Relaxed surfaces of KHf2N3 (P-3m1)

Miller indices refer to the conventional cell with roughly a = 3.3 Å, c = 9.0 Å. A slab's termination, or an adsorbate's site, needn't be the most stable one. Unless it was free, the lattice is the bulk crystal's, which may come from another functional.

A (0001) slab (8 Hf, 4 K and 12 N atoms), relaxed in r2SCAN:
24
Lattice="3.2577 0 0 0 5.6425 0 0 0 33.6591" pbc="T T F"
K 0 5.574 8.02
N 1.629 0.914 9.91
N 0 3.792 9.962
Hf 0 1.902 10.833
Hf 1.629 4.692 10.924
N 0 0.007 12.323
N 1.629 2.813 12.297
Hf 1.629 0.943 13.712
Hf 0 3.76 13.73
N 0 1.884 14.688
N 1.629 4.7 14.688
K 0 0.003 16.827
K 1.629 2.818 16.832
N 1.629 0.938 18.971
N 0 3.764 18.971
Hf 0 1.878 19.947
Hf 1.629 4.704 19.929
N 1.629 2.814 21.336
N 0 0.008 21.363
Hf 0 3.772 22.736
Hf 1.629 0.919 22.826
N 0 1.908 23.749
N 1.629 4.671 23.697
K 1.629 2.89 25.639

A (0001) slab (4 Hf, 2 K and 6 N atoms), relaxed in r2SCAN with the first 5 atoms held:
12
Lattice="3.2577 0 0 -1.6289 2.8213 0 0 0 31.5173" pbc="T T F"
N 0 1.881 12.546
K 0 0 14.688
N 1.629 0.94 16.83
Hf 0 1.881 17.793
N 0 0 19.213
N 1.629 0.94 7.9
Hf 0 1.881 8.675
N 0 0 10.22
Hf 1.629 0.94 11.535
Hf 1.629 0.94 20.603
N 0 1.881 21.606
K 0 0 23.645
